Relaxed surfaces of Co3Al4 (R-3m)

Miller indices refer to the conventional cell with roughly a = 4.0 Å, c = 19.3 Å. A slab's termination, or an adsorbate's site, needn't be the most stable one. Unless it was free, the lattice is the bulk crystal's, which may come from another functional.

A (0001) slab with C added as an adsorbate (24 Al, 1 C and 18 Co atoms), relaxed in RPBE with the first 21 atoms held:
43
Lattice="0 7.0452 0 -6.1013 3.5226 0 0 0 25.5564" pbc="T T F"
Al 0 0 5.848
Al -2.034 3.523 5.848
Al -4.068 7.045 5.848
Co -2.034 1.174 6.712
Co -4.068 4.697 6.712
Co 0 4.697 6.712
Al -4.068 2.348 7.308
Al 0 2.348 7.308
Al -2.034 5.871 7.308
Co 0 0 8.327
Co -2.034 3.523 8.327
Co -4.068 7.045 8.327
Al -2.034 1.174 9.178
Al -4.068 4.697 9.178
Al 0 4.697 9.178
Co -4.068 2.348 9.796
Co 0 2.348 9.796
Co -2.034 5.871 9.796
Al 0 0 10.803
Al -2.034 3.523 10.803
Al -4.068 7.045 10.803
Al -4.054 2.341 12.263
Al 0 2.353 12.291
Al -2.047 5.864 12.263
Co 0 0 13.197
Co -2.036 3.518 13.276
Co -4.065 7.041 13.276
Al -2.012 1.177 13.907
Al -4.089 4.699 13.907
Al 0 4.685 13.863
Co -4.024 2.348 14.779
Co -2.077 5.87 14.779
Co 0 2.365 14.957
Al 0 6.917 15.527
Al -2.068 3.585 15.748
Al -4.034 7.108 15.748
Co 0 4.789 16.34
Co -1.845 1.234 16.461
Co -4.256 4.757 16.461
C 0 1.402 16.776
Al -4.072 2.366 17.225
Al -2.029 5.888 17.225
Al 0 3.072 17.775

A (0001) slab with C added as an adsorbate (24 Al, 1 C and 18 Co atoms), relaxed in RPBE with the first 21 atoms held:
43
Lattice="0 7.0452 0 -6.1013 3.5226 0 0 0 25.5564" pbc="T T F"
Al 0 0 5.848
Al -2.034 3.523 5.848
Al -4.068 7.045 5.848
Co -2.034 1.174 6.712
Co -4.068 4.697 6.712
Co 0 4.697 6.712
Al -4.068 2.348 7.308
Al 0 2.348 7.308
Al -2.034 5.871 7.308
Co 0 0 8.327
Co -2.034 3.523 8.327
Co -4.068 7.045 8.327
Al -2.034 1.174 9.178
Al -4.068 4.697 9.178
Al 0 4.697 9.178
Co -4.068 2.348 9.796
Co 0 2.348 9.796
Co -2.034 5.871 9.796
Al 0 0 10.803
Al -2.034 3.523 10.803
Al -4.068 7.045 10.803
Al -0.008 2.354 12.268
Al -2.022 5.878 12.251
Al -4.067 9.383 12.268
Co -6.096 3.526 13.237
Co -2.026 3.515 13.26
Co -4.07 7.056 13.26
Al -4.062 4.7 13.793
Al -2.029 1.172 13.893
Al -6.1 8.225 13.893
Co -2.048 5.862 14.722
Co -4.071 2.375 14.785
Co -6.079 5.855 14.785
Al -2.021 3.5 15.735
Al -0.032 7.026 15.694
Al -4.081 7.067 15.735
Co -4.059 4.702 16.317
Co -0.021 4.664 16.375
Co -2.073 8.218 16.375
Al -2.026 5.875 17.159
Al -0.064 2.331 17.305
Al -4.114 9.346 17.305
C -5.053 4.128 17.649

A (0001) slab (24 Al and 18 Co atoms), relaxed in RPBE with the first 21 atoms held:
42
Lattice="0 7.0452 0 -6.1013 3.5226 0 0 0 25.5564" pbc="T T F"
Al 0 0 5.848
Al -2.034 3.523 5.848
Al -4.068 7.045 5.848
Co -2.034 1.174 6.712
Co -4.068 4.697 6.712
Co 0 4.697 6.712
Al -4.068 2.348 7.308
Al 0 2.348 7.308
Al -2.034 5.871 7.308
Co 0 0 8.327
Co -2.034 3.523 8.327
Co -4.068 7.045 8.327
Al -2.034 1.174 9.178
Al -4.068 4.697 9.178
Al 0 4.697 9.178
Co -4.068 2.348 9.796
Co 0 2.348 9.796
Co -2.034 5.871 9.796
Al 0 0 10.803
Al -2.034 3.523 10.803
Al -4.068 7.045 10.803
Al 0 2.347 12.253
Al -2.034 5.869 12.253
Al -4.068 9.392 12.253
Co -2.033 3.521 13.258
Co -4.068 7.044 13.258
Co 0 7.044 13.256
Al -4.068 4.694 13.881
Al 0 4.696 13.882
Al -2.034 8.217 13.881
Co 0 2.346 14.73
Co -2.034 5.867 14.732
Co -4.067 9.39 14.732
Al -2.033 3.519 15.747
Al -4.068 7.041 15.747
Al 0 7.04 15.742
Co -4.069 4.693 16.345
Co 0 4.693 16.347
Co -2.033 8.215 16.345
Al 0 2.338 17.209
Al -2.034 5.867 17.209
Al -4.067 9.389 17.209

A (0001) slab with CH3 added as an adsorbate (24 Al, 1 C, 18 Co and 3 H atoms), relaxed in RPBE with the first 21 atoms held:
46
Lattice="0 7.0452 0 -6.1013 3.5226 0 0 0 25.5564" pbc="T T F"
Al 0 0 5.848
Al -2.034 3.523 5.848
Al -4.068 7.045 5.848
Co -2.034 1.174 6.712
Co -4.068 4.697 6.712
Co 0 4.697 6.712
Al -4.068 2.348 7.308
Al 0 2.348 7.308
Al -2.034 5.871 7.308
Co 0 0 8.327
Co -2.034 3.523 8.327
Co -4.068 7.045 8.327
Al -2.034 1.174 9.178
Al -4.068 4.697 9.178
Al 0 4.697 9.178
Co -4.068 2.348 9.796
Co 0 2.348 9.796
Co -2.034 5.871 9.796
Al 0 0 10.803
Al -2.034 3.523 10.803
Al -4.068 7.045 10.803
Al -4.068 2.348 12.24
Al -2.034 5.871 12.24
Al 0 2.348 12.287
Co -2.038 3.525 13.259
Co -4.063 7.048 13.259
Co 0 7.04 13.259
Al -2.023 1.18 13.855
Al -4.078 4.703 13.855
Al 0 4.684 13.855
Co -4.068 2.348 14.698
Co -2.034 5.871 14.698
Co 0 2.348 14.861
Al 0 0.012 15.742
Al -2.023 3.517 15.742
Al -4.078 7.039 15.742
Co -4.044 4.683 16.288
Co 0 4.724 16.288
Co -2.058 8.206 16.288
Al -4.068 2.348 17.153
Al -2.034 5.871 17.153
Al 0 2.348 17.397
C 0 2.348 19.4
H -0.017 1.318 19.784
H -0.884 2.878 19.784
H -5.201 6.372 19.784

A (0001) slab with CH3 added as an adsorbate (24 Al, 1 C, 18 Co and 3 H atoms), relaxed in RPBE with the first 21 atoms held:
46
Lattice="0 7.0452 0 -6.1013 3.5226 0 0 0 25.5564" pbc="T T F"
Al 0 0 5.848
Al -2.034 3.523 5.848
Al -4.068 7.045 5.848
Co -2.034 1.174 6.712
Co -4.068 4.697 6.712
Co 0 4.697 6.712
Al -4.068 2.348 7.308
Al 0 2.348 7.308
Al -2.034 5.871 7.308
Co 0 0 8.327
Co -2.034 3.523 8.327
Co -4.068 7.045 8.327
Al -2.034 1.174 9.178
Al -4.068 4.697 9.178
Al 0 4.697 9.178
Co -4.068 2.348 9.796
Co 0 2.348 9.796
Co -2.034 5.871 9.796
Al 0 0 10.803
Al -2.034 3.523 10.803
Al -4.068 7.045 10.803
Al -6.099 5.884 12.254
Al -2.025 5.866 12.272
Al -4.078 9.385 12.254
Co -6.099 3.521 13.249
Co -2.032 3.522 13.249
Co -4.07 7.047 13.258
Al -4.064 4.696 13.842
Al -2.031 8.217 13.842
Al -0.004 4.699 13.96
Co -6.091 5.876 14.734
Co -4.066 9.382 14.734
Co -2.037 5.873 14.788
Al -1.983 3.543 15.706
Al -6.094 10.513 15.706
Al -4.081 7.053 15.755
Co -2.012 1.176 16.289
Co -4.058 4.678 16.289
Co -6.058 8.194 16.573
Al -3.91 2.417 17.173
Al -6.082 5.7 17.173
Al -2.116 5.918 17.275
H -5.992 8.156 18.437
C -0.862 5.195 18.69
H -1.406 4.466 19.308
H -0.503 6.03 19.308
